Relaxed structures from a DFT study of Co at the Σ7 (111) twist grain boundary in fcc Cu

They can include metastable forms and reference structures, such as a clean host or a free molecule. Learned potentials proposed many of the starting structures, and made any amorphous part.

A periodic cell (CoCu272, net moment 1.9 μB), relaxed in r2SCAN with the first 42 atoms held:
273
Lattice="10.0342 5.7932 0 -10.0342 5.7932 0 0.9193 1.8469 27.0566" pbc="T T T"
Cu -2.649 2.04 0.041
Cu -4.966 2.892 0.038
Cu 1.723 2.892 0.038
Cu -0.711 3.716 0.015
Cu 5.978 3.716 0.015
Cu -7.898 6.226 0.034
Cu -1.209 6.226 0.034
Cu 5.481 6.226 0.034
Cu -5.994 7.833 0.041
Cu 0.696 7.833 0.041
Cu -1.621 8.685 0.038
Cu 2.634 9.509 0.015
Cu -0.296 1.278 0.087
Cu -3.052 4.601 0.088
Cu 3.637 4.601 0.088
Cu -5.489 5.315 0.107
Cu 1.201 5.315 0.107
Cu 7.89 5.315 0.107
Cu -3.64 7.071 0.087
Cu 3.049 7.071 0.087
Cu 0.293 10.394 0.088
Cu 1.228 2.668 24.914
Cu -2.705 5.989 24.91
Cu 3.984 5.988 24.91
Cu -4.551 7.746 24.891
Cu 2.138 7.746 24.891
Cu 8.828 7.746 24.891
Cu -2.117 8.461 24.914
Cu 4.572 8.461 24.914
Cu 0.64 11.782 24.91
Cu 3.565 3.552 24.982
Cu -0.69 4.374 24.962
Cu -5.063 5.232 24.956
Cu 1.626 5.232 24.956
Cu -6.964 6.836 24.963
Cu -0.274 6.836 24.963
Cu 6.415 6.836 24.963
Cu 0.22 9.345 24.982
Cu 6.91 9.345 24.982
Cu -4.034 10.167 24.962
Cu 2.655 10.167 24.962
Cu -1.718 11.024 24.956
Cu 2.635 1.785 2.12
Cu 0.252 2.63 2.112
Cu -2.137 3.433 2.109
Cu 4.553 3.433 2.109
Cu -4.52 4.264 2.135
Cu 2.17 4.264 2.135
Cu -6.938 5.096 2.116
Cu -0.248 5.096 2.116
Cu 6.441 5.096 2.116
Cu -9.314 5.941 2.131
Cu -2.624 5.941 2.131
Cu 4.065 5.941 2.131
Cu -5.02 6.749 2.134
Cu 1.67 6.748 2.134
Cu 8.359 6.748 2.134
Cu -0.71 7.578 2.12
Cu 5.979 7.578 2.12
Cu -3.092 8.423 2.112
Cu 3.597 8.423 2.112
Cu 1.208 9.227 2.109
Cu -1.175 10.057 2.135
Cu 1.202 1.512 4.184
Cu -1.184 2.336 4.182
Cu -3.571 3.159 4.185
Cu 3.118 3.159 4.185
Cu -5.965 3.993 4.184
Cu 0.724 3.993 4.184
Cu -1.668 4.816 4.181
Cu 5.022 4.816 4.181
Cu -4.053 5.646 4.191
Cu 2.636 5.645 4.191
Cu 9.326 5.646 4.191
Cu -6.446 6.47 4.186
Cu 0.244 6.47 4.186
Cu 6.933 6.47 4.186
Cu -2.142 7.305 4.184
Cu 4.547 7.306 4.184
Cu -4.529 8.129 4.182
Cu 2.161 8.129 4.182
Cu -0.226 8.952 4.185
Cu -2.62 9.786 4.184
Cu 1.677 10.61 4.181
Cu -0.231 1.229 6.248
Cu 1.68 2.883 6.248
Cu -0.711 3.712 6.246
Cu -3.099 4.536 6.248
Cu 3.591 4.536 6.248
Cu -5.487 5.366 6.25
Cu -7.878 6.193 6.246
Cu -1.188 6.193 6.245
Cu 5.501 6.193 6.245
Cu -3.576 7.022 6.247
Cu 3.114 7.022 6.248
Cu -5.964 7.847 6.249
Cu 0.725 7.847 6.249
Cu 7.415 7.847 6.25
Cu -1.665 8.676 6.248
Cu 5.024 8.676 6.248
Cu -4.055 9.505 6.247
Cu 2.634 9.505 6.247
Cu 0.246 10.329 6.248
Cu 1.203 5.366 6.25
Cu 7.892 5.366 6.25
Cu 0.241 2.606 8.31
Cu -2.146 3.43 8.314
Cu 4.543 3.43 8.314
Cu -4.533 4.253 8.311
Cu 2.157 4.253 8.311
Cu -6.919 5.088 8.31
Cu -0.229 5.088 8.309
Cu 6.46 5.089 8.31
Cu -2.621 5.913 8.304
Cu 4.068 5.913 8.305
Cu -5.007 6.742 8.314
Cu 1.683 6.742 8.315
Cu 8.372 6.742 8.315
Cu -7.399 7.566 8.312
Cu -0.709 7.566 8.312
Cu 5.98 7.565 8.311
Cu -3.104 8.4 8.31
Cu 3.586 8.399 8.311
Cu 1.199 9.223 8.315
Cu -1.188 10.046 8.312
Cu 0.723 11.706 8.305
Cu 1.19 1.502 10.361
Cu -1.194 2.332 10.387
Cu -3.583 3.135 10.383
Cu 3.107 3.137 10.384
Cu 0.724 3.981 10.376
Cu -1.655 4.81 10.361
Cu 5.033 4.81 10.363
Cu -4.051 5.617 10.364
Cu 2.639 5.617 10.366
Cu -6.426 6.463 10.379
Cu 0.264 6.463 10.379
Cu 6.953 6.463 10.38
Cu -2.154 7.295 10.36
Cu 4.535 7.295 10.361
Cu -4.538 8.125 10.386
Cu 2.151 8.125 10.387
Cu -0.238 8.93 10.385
Cu -2.621 9.775 10.375
Cu 4.068 9.774 10.376
Cu 1.689 10.603 10.364
Cu -0.706 11.41 10.366
Cu -3.034 4.487 12.407
Cu 3.655 4.488 12.414
Cu -7.87 6.243 12.389
Cu -1.182 6.243 12.387
Cu 5.507 6.243 12.388
Cu -3.619 6.956 12.403
Cu 3.07 6.956 12.407
Cu 9.759 6.956 12.407
Cu 0.311 10.282 12.413
Cu 1.633 2.875 12.457
Cu -0.683 3.724 12.454
Cu -5.465 5.333 12.461
Cu 1.223 5.334 12.464
Cu 7.913 5.334 12.463
Cu -5.966 7.845 12.479
Cu 0.723 7.844 12.481
Cu 7.413 7.845 12.481
Cu -1.713 8.668 12.458
Cu 4.978 8.668 12.457
Cu -4.029 9.517 12.455
Cu 2.661 9.516 12.456
Cu 0.266 1.64 14.646
Cu 2.629 2.393 14.598
Cu -1.744 3.25 14.588
Cu 0.689 4.074 14.571
Cu -3.663 4.952 14.63
Cu 3.027 4.957 14.636
Cu -5.51 6.578 14.59
Cu 1.182 6.579 14.591
Cu 7.872 6.579 14.591
Cu -3.077 7.435 14.642
Cu 3.61 7.434 14.646
Cu -0.713 8.185 14.598
Cu 5.974 8.182 14.599
Cu -5.088 9.042 14.59
Cu 1.6 9.044 14.589
Cu -2.655 9.869 14.57
Cu 4.035 9.868 14.572
Cu -0.319 10.749 14.636
Cu -1.235 5.673 14.665
Cu 5.455 5.672 14.664
Cu 2.108 11.466 14.664
Cu -0.271 2.995 16.669
Cu 2.117 3.799 16.665
Cu -2.188 4.627 16.691
Cu 4.498 4.628 16.692
Cu -6.465 5.459 16.674
Cu 0.229 5.461 16.673
Cu 6.917 5.462 16.673
Co -4.085 6.303 16.682
Cu 2.606 6.304 16.686
Cu 9.294 6.304 16.686
Cu -8.38 7.114 16.692
Cu -1.687 7.115 16.691
Cu 5 7.113 16.692
Cu -5.999 7.943 16.678
Cu 0.694 7.943 16.678
Cu 7.383 7.942 16.677
Cu -3.618 8.791 16.668
Cu 3.072 8.788 16.67
Cu -1.227 9.592 16.666
Cu 5.464 9.591 16.665
Cu 1.153 10.42 16.693
Cu 1.169 2.709 18.74
Cu -3.135 3.533 18.745
Cu 3.554 3.533 18.747
Cu -0.739 4.364 18.744
Cu 5.95 4.366 18.744
Cu -5.038 5.189 18.743
Cu 1.653 5.191 18.741
Cu 4.038 6.017 18.75
Cu -6.949 6.843 18.746
Cu -0.259 6.843 18.747
Cu 6.429 6.844 18.746
Cu -4.564 7.679 18.745
Cu 2.127 7.678 18.743
Cu 8.816 7.678 18.742
Cu -2.178 8.501 18.739
Cu 4.513 8.501 18.741
Cu 0.21 9.324 18.747
Cu 2.603 10.157 18.745
Cu -1.692 10.983 18.741
Cu 0.693 11.811 18.75
Cu -2.651 6.017 18.751
Cu -1.697 3.26 20.81
Cu 0.697 4.093 20.807
Cu -3.606 4.915 20.815
Cu 3.084 4.916 20.814
Cu -1.218 5.74 20.813
Cu 5.471 5.74 20.812
Cu -5.522 6.574 20.809
Cu 1.168 6.575 20.808
Cu 7.857 6.575 20.807
Cu -3.13 7.401 20.806
Cu 3.559 7.4 20.804
Cu 10.249 7.4 20.804
Cu -7.435 8.228 20.812
Cu -0.746 8.228 20.812
Cu 5.945 8.228 20.812
Cu -5.043 9.054 20.812
Cu 1.647 9.053 20.811
Cu -2.648 9.887 20.807
Cu 4.041 9.885 20.809
Cu -0.261 10.709 20.814
Cu 2.126 11.533 20.811
Cu -0.247 2.997 22.861
Cu 2.135 3.827 22.887
Cu -2.165 4.63 22.886
Cu 4.524 4.631 22.886
Cu 0.216 5.475 22.877
Cu 6.906 5.476 22.876
Cu -4.092 6.305 22.863
Cu 2.597 6.305 22.863
Cu -8.387 7.114 22.867
Cu -1.697 7.114 22.868
Cu 4.992 7.114 22.867
Cu -6.01 7.958 22.881
Cu 0.679 7.957 22.881
Cu 7.369 7.958 22.881
Cu -3.592 8.791 22.862
Cu 3.097 8.79 22.862
Cu -1.21 9.62 22.888
Cu 5.479 9.62 22.888
Cu 1.179 10.423 22.885
Cu 3.561 11.268 22.876
Cu -0.748 12.098 22.863

A periodic cell (CoCu272, net moment 1.9 μB), relaxed in r2SCAN with the first 42 atoms held:
273
Lattice="10.0342 5.7932 0 -10.0342 5.7932 0 0.9193 1.8469 27.0566" pbc="T T T"
Cu -2.649 2.04 0.041
Cu -4.966 2.892 0.038
Cu 1.723 2.892 0.038
Cu -0.711 3.716 0.015
Cu 5.978 3.716 0.015
Cu -7.898 6.226 0.034
Cu -1.209 6.226 0.034
Cu 5.481 6.226 0.034
Cu -5.994 7.833 0.041
Cu 0.696 7.833 0.041
Cu -1.621 8.685 0.038
Cu 2.634 9.509 0.015
Cu -0.296 1.278 0.087
Cu -3.052 4.601 0.088
Cu 3.637 4.601 0.088
Cu -5.489 5.315 0.107
Cu 1.201 5.315 0.107
Cu 7.89 5.315 0.107
Cu -3.64 7.071 0.087
Cu 3.049 7.071 0.087
Cu 0.293 10.394 0.088
Cu 1.228 2.668 24.914
Cu -2.705 5.989 24.91
Cu 3.984 5.988 24.91
Cu -4.551 7.746 24.891
Cu 2.138 7.746 24.891
Cu 8.828 7.746 24.891
Cu -2.117 8.461 24.914
Cu 4.572 8.461 24.914
Cu 0.64 11.782 24.91
Cu 3.565 3.552 24.982
Cu -0.69 4.374 24.962
Cu -5.063 5.232 24.956
Cu 1.626 5.232 24.956
Cu -6.964 6.836 24.963
Cu -0.274 6.836 24.963
Cu 6.415 6.836 24.963
Cu 0.22 9.345 24.982
Cu 6.91 9.345 24.982
Cu -4.034 10.167 24.962
Cu 2.655 10.167 24.962
Cu -1.718 11.024 24.956
Cu 2.634 1.785 2.12
Cu 0.252 2.63 2.112
Cu -2.137 3.433 2.109
Cu 4.552 3.433 2.109
Cu -4.52 4.264 2.135
Cu 2.17 4.264 2.135
Cu -6.938 5.096 2.116
Cu -0.248 5.095 2.115
Cu 6.441 5.095 2.116
Cu -9.314 5.941 2.131
Cu -2.624 5.94 2.131
Cu 4.065 5.941 2.13
Cu -5.02 6.748 2.133
Cu 1.67 6.748 2.134
Cu 8.359 6.748 2.134
Cu -0.71 7.578 2.12
Cu 5.979 7.577 2.12
Cu -3.093 8.423 2.112
Cu 3.597 8.423 2.111
Cu 1.208 9.227 2.109
Cu -1.175 10.057 2.135
Cu 1.202 1.512 4.185
Cu -1.184 2.335 4.182
Cu -3.572 3.158 4.184
Cu 3.118 3.159 4.186
Cu -5.965 3.993 4.184
Cu 0.724 3.992 4.184
Cu -1.668 4.816 4.181
Cu 5.021 4.816 4.18
Cu -4.054 5.645 4.191
Cu 2.636 5.645 4.191
Cu 9.325 5.645 4.191
Cu -6.446 6.47 4.186
Cu 0.243 6.47 4.186
Cu 6.933 6.47 4.186
Cu -2.143 7.305 4.184
Cu 4.547 7.305 4.184
Cu -4.529 8.129 4.181
Cu 2.161 8.129 4.181
Cu -0.227 8.952 4.185
Cu -2.621 9.786 4.183
Cu 1.677 10.609 4.181
Cu -0.232 1.228 6.248
Cu 1.678 2.883 6.248
Cu -0.711 3.711 6.247
Cu -3.1 4.535 6.247
Cu 3.589 4.536 6.248
Cu -7.878 6.193 6.246
Cu -1.188 6.192 6.244
Cu 5.501 6.193 6.245
Cu -3.577 7.022 6.247
Cu 3.113 7.022 6.247
Cu -5.965 7.847 6.25
Cu 0.726 7.847 6.248
Cu 7.414 7.846 6.249
Cu -1.665 8.676 6.246
Cu 5.024 8.676 6.248
Cu -4.057 9.505 6.245
Cu 2.634 9.505 6.246
Cu 0.245 10.329 6.248
Cu -5.487 5.366 6.251
Cu 1.201 5.365 6.251
Cu 7.892 5.365 6.251
Cu 0.24 2.606 8.311
Cu -2.147 3.427 8.314
Cu 4.541 3.43 8.314
Cu -4.534 4.252 8.311
Cu 2.155 4.253 8.312
Cu -6.919 5.088 8.31
Cu -0.231 5.089 8.312
Cu 6.459 5.089 8.309
Cu -2.622 5.911 8.304
Cu 4.067 5.912 8.305
Cu -5.006 6.742 8.316
Cu 1.683 6.742 8.314
Cu 8.371 6.741 8.315
Cu -7.4 7.565 8.312
Cu -0.71 7.566 8.311
Cu 5.979 7.566 8.312
Cu -3.105 8.4 8.309
Cu 3.585 8.399 8.31
Cu 1.2 9.224 8.313
Cu -1.19 10.044 8.313
Cu 0.722 11.706 8.305
Cu 1.189 1.501 10.361
Cu -1.194 2.33 10.387
Cu -3.585 3.135 10.386
Cu 3.104 3.136 10.386
Cu 0.723 3.98 10.377
Cu -1.658 4.807 10.364
Cu 5.033 4.811 10.363
Cu -4.054 5.616 10.366
Cu 2.639 5.617 10.366
Cu -6.428 6.463 10.38
Cu 0.262 6.462 10.381
Cu 6.952 6.464 10.38
Co -2.154 7.294 10.366
Cu 4.534 7.295 10.361
Cu -4.54 8.125 10.388
Cu 2.151 8.124 10.387
Cu -0.236 8.93 10.385
Cu -2.621 9.776 10.376
Cu 4.067 9.773 10.376
Cu 1.689 10.604 10.363
Cu -0.706 11.411 10.366
Cu -3.035 4.489 12.413
Cu 3.655 4.488 12.414
Cu -7.873 6.242 12.388
Cu -1.18 6.239 12.394
Cu 5.506 6.242 12.388
Cu -3.623 6.955 12.411
Cu 3.068 6.956 12.408
Cu 9.757 6.954 12.408
Cu 0.311 10.282 12.414
Cu 1.631 2.874 12.458
Cu -0.684 3.72 12.457
Cu -5.468 5.332 12.465
Cu 1.225 5.332 12.465
Cu 7.911 5.334 12.466
Cu -5.969 7.844 12.482
Cu 0.721 7.844 12.481
Cu 7.411 7.844 12.482
Cu -1.711 8.669 12.46
Cu 4.976 8.668 12.458
Cu -4.029 9.513 12.454
Cu 2.66 9.515 12.456
Cu 0.266 1.64 14.647
Cu 2.629 2.391 14.601
Cu -1.746 3.251 14.59
Cu 0.688 4.074 14.571
Cu -3.663 4.956 14.638
Cu 3.027 4.956 14.637
Cu -5.506 6.579 14.591
Cu 1.182 6.578 14.592
Cu 7.871 6.579 14.593
Cu 3.61 7.433 14.646
Cu -0.715 8.184 14.603
Cu 5.974 8.185 14.6
Cu -5.09 9.045 14.59
Cu 1.6 9.044 14.589
Cu -2.655 9.866 14.573
Cu 4.035 9.866 14.572
Cu -0.32 10.748 14.636
Cu -1.234 5.672 14.671
Cu 5.456 5.673 14.664
Cu -3.08 7.434 14.651
Cu 2.111 11.466 14.665
Cu -0.272 2.996 16.67
Cu 2.118 3.798 16.665
Cu -2.191 4.626 16.695
Cu 4.5 4.627 16.693
Cu -6.461 5.46 16.673
Cu 0.229 5.46 16.676
Cu 6.917 5.461 16.674
Cu -4.084 6.303 16.688
Cu 2.606 6.303 16.686
Cu 9.295 6.303 16.686
Cu -8.379 7.113 16.692
Cu -1.689 7.114 16.694
Cu 5 7.114 16.691
Cu -5.997 7.942 16.678
Cu 0.693 7.942 16.679
Cu 7.382 7.942 16.678
Cu -3.617 8.789 16.671
Cu 3.073 8.789 16.67
Cu -1.226 9.591 16.667
Cu 5.463 9.591 16.667
Cu 1.154 10.42 16.692
Cu 1.169 2.709 18.74
Cu -3.134 3.531 18.748
Cu 3.555 3.532 18.747
Cu -0.739 4.365 18.744
Cu 5.95 4.365 18.744
Cu -5.037 5.19 18.742
Cu 1.654 5.19 18.742
Cu -6.95 6.843 18.747
Cu -0.26 6.844 18.748
Cu 6.429 6.843 18.747
Cu -4.563 7.678 18.743
Cu 2.127 7.678 18.743
Cu 8.816 7.678 18.743
Cu -2.176 8.503 18.741
Cu 4.513 8.502 18.741
Cu 0.211 9.325 18.747
Cu 2.605 10.158 18.744
Cu -1.692 10.984 18.742
Cu 0.694 11.811 18.75
Cu -2.651 6.017 18.751
Cu 4.038 6.018 18.75
Cu -1.697 3.26 20.811
Cu 0.697 4.093 20.807
Cu -3.606 4.916 20.814
Cu 3.084 4.916 20.814
Cu -1.219 5.74 20.812
Cu 5.471 5.74 20.812
Cu -5.521 6.575 20.808
Cu 1.168 6.575 20.808
Cu 7.858 6.575 20.808
Cu -3.13 7.4 20.805
Cu 3.559 7.4 20.805
Cu 10.249 7.4 20.804
Cu -7.434 8.228 20.813
Cu -0.745 8.228 20.813
Cu 5.944 8.228 20.813
Cu -5.042 9.053 20.811
Cu 1.647 9.053 20.811
Cu -2.648 9.887 20.808
Cu 4.042 9.886 20.807
Cu -0.26 10.709 20.814
Cu 2.126 11.533 20.812
Cu -0.247 2.997 22.862
Cu 2.135 3.827 22.888
Cu -2.165 4.63 22.885
Cu 4.525 4.63 22.886
Cu 0.216 5.475 22.876
Cu 6.906 5.475 22.876
Cu -4.092 6.305 22.863
Cu 2.597 6.305 22.863
Cu -8.387 7.114 22.867
Cu -1.697 7.114 22.868
Cu 4.992 7.114 22.868
Cu -6.01 7.958 22.881
Cu 0.679 7.958 22.881
Cu 7.369 7.958 22.881
Cu -3.592 8.79 22.861
Cu 3.097 8.79 22.861
Cu -1.21 9.62 22.888
Cu 5.479 9.62 22.888
Cu 1.18 10.423 22.886
Cu 3.561 11.269 22.876
Cu -0.747 12.098 22.863

A periodic cell (CoCu272, net moment 1.9 μB), relaxed in r2SCAN with the first 42 atoms held:
273
Lattice="10.0342 5.7932 0 -10.0342 5.7932 0 0.9193 1.8469 27.0566" pbc="T T T"
Cu -2.649 2.04 0.041
Cu -4.966 2.892 0.038
Cu 1.723 2.892 0.038
Cu -0.711 3.716 0.015
Cu 5.978 3.716 0.015
Cu -7.898 6.226 0.034
Cu -1.209 6.226 0.034
Cu 5.481 6.226 0.034
Cu -5.994 7.833 0.041
Cu 0.696 7.833 0.041
Cu -1.621 8.685 0.038
Cu 2.634 9.509 0.015
Cu -0.296 1.278 0.087
Cu -3.052 4.601 0.088
Cu 3.637 4.601 0.088
Cu -5.489 5.315 0.107
Cu 1.201 5.315 0.107
Cu 7.89 5.315 0.107
Cu -3.64 7.071 0.087
Cu 3.049 7.071 0.087
Cu 0.293 10.394 0.088
Cu 1.228 2.668 24.914
Cu -2.705 5.989 24.91
Cu 3.984 5.988 24.91
Cu -4.551 7.746 24.891
Cu 2.138 7.746 24.891
Cu 8.828 7.746 24.891
Cu -2.117 8.461 24.914
Cu 4.572 8.461 24.914
Cu 0.64 11.782 24.91
Cu 3.565 3.552 24.982
Cu -0.69 4.374 24.962
Cu -5.063 5.232 24.956
Cu 1.626 5.232 24.956
Cu -6.964 6.836 24.963
Cu -0.274 6.836 24.963
Cu 6.415 6.836 24.963
Cu 0.22 9.345 24.982
Cu 6.91 9.345 24.982
Cu -4.034 10.167 24.962
Cu 2.655 10.167 24.962
Cu -1.718 11.024 24.956
Cu 2.633 1.785 2.12
Cu 0.251 2.63 2.112
Cu -2.138 3.433 2.109
Cu 4.552 3.433 2.109
Cu -4.521 4.264 2.135
Cu 2.169 4.264 2.135
Cu -6.939 5.096 2.116
Cu -0.249 5.096 2.116
Cu 6.44 5.096 2.116
Cu -9.315 5.941 2.131
Cu -2.625 5.941 2.131
Cu 4.064 5.941 2.131
Cu -5.021 6.749 2.133
Cu 1.669 6.748 2.134
Cu 8.358 6.748 2.134
Cu -0.711 7.578 2.12
Cu 5.978 7.578 2.12
Cu -3.093 8.423 2.112
Cu 3.596 8.423 2.112
Cu 1.207 9.226 2.109
Cu -1.176 10.057 2.135
Cu 1.2 1.512 4.184
Cu -1.187 2.336 4.182
Cu -3.574 3.159 4.185
Cu 3.116 3.159 4.185
Cu -5.967 3.993 4.184
Cu 0.722 3.993 4.184
Cu -1.67 4.816 4.181
Cu 5.019 4.816 4.181
Cu -4.056 5.646 4.191
Cu 2.634 5.646 4.191
Cu 9.323 5.646 4.191
Cu -6.448 6.471 4.186
Cu 0.241 6.47 4.186
Cu 6.931 6.47 4.186
Cu -2.145 7.306 4.184
Cu 4.545 7.306 4.184
Cu -4.531 8.129 4.182
Cu 2.159 8.129 4.182
Cu -0.229 8.952 4.185
Cu -2.623 9.786 4.184
Cu 1.675 10.609 4.181
Cu -0.235 1.229 6.248
Cu 1.676 2.883 6.248
Cu -0.714 3.712 6.246
Cu -3.103 4.536 6.248
Cu 3.587 4.536 6.248
Cu -7.881 6.193 6.245
Cu -1.192 6.193 6.245
Cu 5.498 6.193 6.245
Cu -3.579 7.023 6.247
Cu 3.11 7.023 6.248
Cu -5.968 7.847 6.249
Cu 0.721 7.847 6.249
Cu 7.411 7.847 6.25
Cu -1.669 8.676 6.248
Cu 5.021 8.676 6.248
Cu -4.059 9.505 6.246
Cu 2.631 9.505 6.246
Cu 0.242 10.329 6.248
Cu -5.49 5.366 6.25
Cu 1.199 5.366 6.25
Cu 7.889 5.366 6.25
Cu 0.236 2.607 8.31
Cu -2.151 3.43 8.314
Cu 4.539 3.43 8.315
Cu -4.537 4.253 8.312
Cu 2.152 4.253 8.312
Cu -6.923 5.088 8.309
Cu -0.234 5.088 8.31
Cu 6.455 5.089 8.31
Cu -2.626 5.913 8.305
Cu 4.063 5.913 8.305
Cu -5.011 6.743 8.314
Cu 1.678 6.742 8.315
Cu 8.367 6.743 8.315
Cu -7.404 7.566 8.311
Cu -0.715 7.566 8.311
Cu 5.975 7.566 8.312
Cu -3.109 8.4 8.311
Cu 3.581 8.4 8.31
Cu 1.194 9.223 8.313
Cu -1.193 10.046 8.312
Cu 0.718 11.706 8.304
Cu 1.183 1.503 10.358
Cu -1.199 2.332 10.386
Cu -3.589 3.136 10.385
Cu 3.101 3.136 10.384
Cu 0.718 3.982 10.376
Cu -1.661 4.81 10.364
Cu 5.028 4.81 10.363
Cu -4.056 5.618 10.366
Cu 2.633 5.618 10.366
Cu -6.431 6.463 10.377
Cu 0.257 6.463 10.379
Cu 6.947 6.463 10.38
Cu -2.161 7.295 10.361
Cu 4.528 7.295 10.361
Cu -4.544 8.125 10.388
Cu 2.145 8.125 10.386
Cu -0.244 8.928 10.384
Cu -2.626 9.775 10.376
Cu 4.064 9.775 10.375
Cu 1.683 10.603 10.36
Cu -0.712 11.411 10.365
Cu -3.042 4.488 12.412
Cu 3.648 4.487 12.411
Cu -7.88 6.244 12.381
Cu -1.19 6.243 12.388
Cu 5.498 6.244 12.388
Cu -3.627 6.957 12.408
Cu 3.061 6.958 12.409
Cu 9.752 6.957 12.407
Cu 0.302 10.28 12.408
Cu 1.626 2.874 12.457
Cu -0.689 3.724 12.455
Cu -5.473 5.335 12.463
Cu 1.217 5.334 12.463
Cu 7.907 5.334 12.463
Cu -5.973 7.843 12.481
Cu 0.718 7.844 12.48
Cu 7.408 7.844 12.481
Cu -1.718 8.667 12.459
Cu 4.972 8.668 12.459
Cu -4.034 9.517 12.454
Cu 2.656 9.518 12.452
Cu 0.273 1.639 14.645
Cu 2.635 2.397 14.598
Cu -1.741 3.251 14.59
Cu 0.693 4.074 14.571
Cu -3.658 4.957 14.637
Cu 3.032 4.959 14.637
Cu -5.499 6.582 14.59
Cu 1.187 6.58 14.59
Cu 7.876 6.581 14.59
Cu -3.071 7.434 14.645
Cu 3.618 7.433 14.645
Cu -0.71 8.189 14.601
Cu 5.979 8.187 14.599
Cu -5.086 9.045 14.59
Cu 1.606 9.044 14.588
Cu -2.653 9.867 14.57
Cu 4.037 9.867 14.572
Cu -0.314 10.752 14.634
Cu -1.227 5.674 14.665
Cu 5.462 5.674 14.665
Cu 2.122 11.472 14.659
Cu -0.269 2.997 16.669
Cu 2.123 3.8 16.665
Cu -2.185 4.628 16.692
Cu 4.503 4.628 16.692
Cu -6.456 5.461 16.672
Cu 0.232 5.46 16.673
Cu 6.921 5.46 16.673
Cu -4.079 6.305 16.686
Cu 2.61 6.304 16.686
Cu 9.297 6.305 16.685
Cu -8.376 7.116 16.69
Cu -1.685 7.113 16.692
Cu 5.005 7.113 16.692
Cu -5.993 7.943 16.677
Cu 0.697 7.941 16.678
Cu 7.385 7.944 16.678
Cu -3.614 8.788 16.669
Cu 3.08 8.787 16.67
Cu -1.224 9.591 16.665
Cu 5.468 9.592 16.666
Co 1.16 10.421 16.688
Cu 1.172 2.71 18.74
Cu -3.131 3.532 18.747
Cu 3.558 3.531 18.746
Cu -0.737 4.364 18.744
Cu 5.953 4.365 18.743
Cu -5.033 5.19 18.742
Cu 1.656 5.191 18.741
Cu 4.041 6.018 18.75
Cu -6.948 6.842 18.745
Cu -0.257 6.842 18.747
Cu 6.433 6.843 18.747
Cu -4.561 7.678 18.742
Cu 2.129 7.679 18.742
Cu 8.818 7.679 18.743
Cu -2.175 8.502 18.741
Cu 4.518 8.501 18.741
Cu 0.213 9.323 18.749
Cu 2.609 10.157 18.745
Cu -1.687 10.983 18.74
Cu -2.648 6.018 18.75
Cu 0.696 11.811 18.751
Cu -1.695 3.26 20.811
Cu 0.699 4.093 20.807
Cu -3.603 4.916 20.814
Cu 3.086 4.916 20.813
Cu -1.217 5.74 20.812
Cu 5.473 5.74 20.811
Cu -5.52 6.575 20.807
Cu 1.17 6.575 20.808
Cu 7.86 6.574 20.807
Cu -3.129 7.4 20.804
Cu 3.561 7.4 20.804
Cu 10.251 7.401 20.805
Cu -7.432 8.228 20.812
Cu -0.744 8.227 20.814
Cu 5.947 8.228 20.813
Cu -5.041 9.053 20.81
Cu 1.649 9.053 20.812
Cu -2.646 9.886 20.807
Cu 4.045 9.886 20.809
Cu -0.259 10.709 20.815
Cu 2.128 11.534 20.813
Cu -0.246 2.997 22.862
Cu 2.136 3.827 22.887
Cu -2.164 4.63 22.885
Cu 4.526 4.63 22.885
Cu 0.217 5.475 22.876
Cu 6.907 5.475 22.876
Cu -4.092 6.305 22.863
Cu 2.598 6.305 22.863
Cu -8.386 7.114 22.867
Cu -1.697 7.113 22.868
Cu 4.993 7.114 22.867
Cu -6.009 7.958 22.881
Cu 0.68 7.957 22.881
Cu 7.37 7.957 22.881
Cu -3.591 8.79 22.861
Cu 3.099 8.79 22.862
Cu -1.21 9.62 22.888
Cu 5.481 9.62 22.889
Cu 1.181 10.423 22.886
Cu 3.562 11.269 22.876
Cu -0.747 12.098 22.863
